Relaxed point defects in BiSiBeBO6 (Pca21)

Each is one defect in a periodic cell, named by the atoms that it adds and removes. Nearby atoms may have rearranged, and its site needn't be the most stable one. Unless it was free, the lattice is the bulk crystal's, which may come from another functional.

Al in place of one Be atom (AlB16Be15Bi16O96Si16, charge -1), loosely relaxed in HSE06:
160
Lattice="0 -9.3331 0 0 -4.6666 8.9733 -19.2143 0 0" pbc="T T T"
B -5.47 -5.52 0.001
O -5.546 -4.08 0.003
Bi -3.376 -3.171 0.227
Bi -3.302 -7.832 0.307
Bi -12.752 -6.142 0.326
Bi -12.745 -1.48 0.334
O -14.822 -7.987 1.285
O -5.223 -6.063 1.347
O -14.829 -3.33 1.287
O -5.196 -1.401 1.292
O -1.304 -3.779 1.439
O -17.795 -8.277 1.451
O -9.872 -7.726 1.47
O -0.262 -6.237 1.508
O -8.255 -5.693 1.522
O -17.782 -3.596 1.511
O -9.892 -3.058 1.472
O -0.19 -1.544 1.48
O -8.233 -1.067 1.509
O -12.502 -7.988 1.618
O -2.905 -5.976 1.64
O -12.514 -3.323 1.646
O -10.981 -10.127 1.735
O -1.349 -8.521 1.674
O -10.993 -5.47 1.737
O -2.894 -1.342 1.701
Be -19.183 -7.756 2.011
Si -1.462 -5.254 2.023
Be -19.179 -3.026 2.047
Si -1.423 -10.059 2.144
O -13.721 -9.99 2.138
Be -9.581 -6.272 2.114
O -13.738 -5.328 2.149
Be -9.584 -1.611 2.108
B -4.184 -10.149 2.216
O -4.172 -8.693 2.189
Si -11.041 -8.577 2.18
B -13.778 -8.535 2.165
B -4.194 -5.471 2.224
O -4.147 -4.015 2.199
B -13.797 -3.866 2.177
Si -11.047 -3.921 2.185
Bi -15.971 -6.138 2.541
Bi -6.399 -3.24 2.535
Bi -6.412 -7.918 2.644
Bi -16 -1.482 2.572
O -13.952 -8.001 3.521
O -13.999 -3.329 3.528
O -4.444 -10.685 3.557
O -18.823 -7.729 3.599
O -4.371 -6.023 3.562
O -1.408 -5.062 3.618
O -9.4 -11.025 3.714
O -1.323 -10.17 3.741
O -9.369 -6.353 3.715
O -18.945 -2.94 3.661
O -11.037 -8.353 3.757
O -11.02 -3.725 3.766
O -6.748 -10.805 3.915
O -8.33 -8.643 3.943
O -16.247 -7.975 3.866
O -6.71 -6.071 3.913
O -16.309 -3.297 3.881
O -17.776 -10.101 4.047
O -17.903 -5.388 3.963
O -8.28 -3.947 3.959
Be -0.016 -10.838 4.349
Be -9.651 -7.815 4.346
Al -0.305 -6.247 4.275
Be -9.64 -3.155 4.345
Si -8.204 -10.176 4.416
O -15.047 -9.991 4.396
Si -17.702 -8.544 4.418
B -14.979 -8.535 4.411
Si -8.19 -5.482 4.418
B -5.414 -5.513 4.438
O -15.104 -5.317 4.396
O -5.499 -4.055 4.42
B -15.035 -3.868 4.419
Si -17.808 -3.833 4.389
B -5.483 -10.178 4.47
O -5.722 -8.767 4.518
Bi -2.676 -7.872 4.514
Bi -12.76 -10.805 4.824
Bi -12.747 -6.14 4.839
Bi -3.289 -3.188 4.834
O -5.223 -10.738 5.813
O -14.808 -8.002 5.771
O -5.259 -6.013 5.815
O -14.83 -3.332 5.779
O -0.282 -10.952 5.942
O -9.877 -12.394 5.954
O -8.246 -10.382 5.996
O -17.811 -8.21 5.969
O -9.879 -7.721 5.952
O -0.289 -6.238 6.048
O -8.253 -5.682 5.994
O -17.85 -3.615 5.966
O -12.501 -7.989 6.126
O -2.91 -6.012 6.148
O -12.507 -3.32 6.121
O -2.924 -10.699 6.204
O -10.981 -10.128 6.236
O -10.988 -5.465 6.23
O -1.306 -8.565 6.288
O -1.384 -3.869 6.288
Be -0.003 -12.407 6.581
Be -9.583 -10.938 6.605
O -13.72 -9.996 6.647
Be -19.183 -7.741 6.636
Be -9.572 -6.273 6.603
O -13.725 -5.324 6.641
B -4.209 -10.164 6.733
Si -1.457 -10.117 6.691
Si -11.035 -8.577 6.677
B -13.781 -8.535 6.665
B -4.186 -5.503 6.663
O -4.157 -4.038 6.681
B -13.787 -3.869 6.661
Si -11.042 -3.913 6.67
Bi -6.217 -7.932 6.845
Si -1.509 -5.4 6.754
O -4.201 -8.75 6.854
Bi -16.004 -10.792 7.044
Bi -6.434 -12.56 7.089
Bi -16.025 -6.125 7.053
O -13.97 -12.666 8.016
O -13.975 -8.004 8.019
O -4.401 -6.036 8.029
O -4.448 -10.784 8.079
O -11.013 -13.031 8.248
O -18.932 -12.315 8.178
O -9.373 -11.023 8.205
O -18.911 -7.643 8.203
O -9.381 -6.337 8.203
O -16.282 -12.621 8.334
O -1.382 -10.361 8.263
O -11.033 -8.348 8.253
O -1.411 -5.662 8.314
O -6.742 -10.75 8.425
O -16.289 -7.962 8.355
O -6.705 -6.052 8.375
O -17.845 -5.399 8.416
O -8.272 -13.287 8.472
O -17.847 -10.066 8.47
O -8.315 -8.611 8.46
Be -9.627 -12.481 8.838
Be -0.015 -10.873 8.842
Be -9.63 -7.811 8.833
Be -0.02 -6.196 8.847
O -5.499 -13.386 8.92
Si -17.762 -13.188 8.857
B -15.014 -13.193 8.895
Si -8.21 -10.129 8.917
O -15.094 -9.983 8.886
Si -17.763 -8.521 8.913
B -15.017 -8.528 8.899
Si -8.171 -5.509 8.901
B -5.458 -5.509 8.916
O -15.096 -5.309 8.881
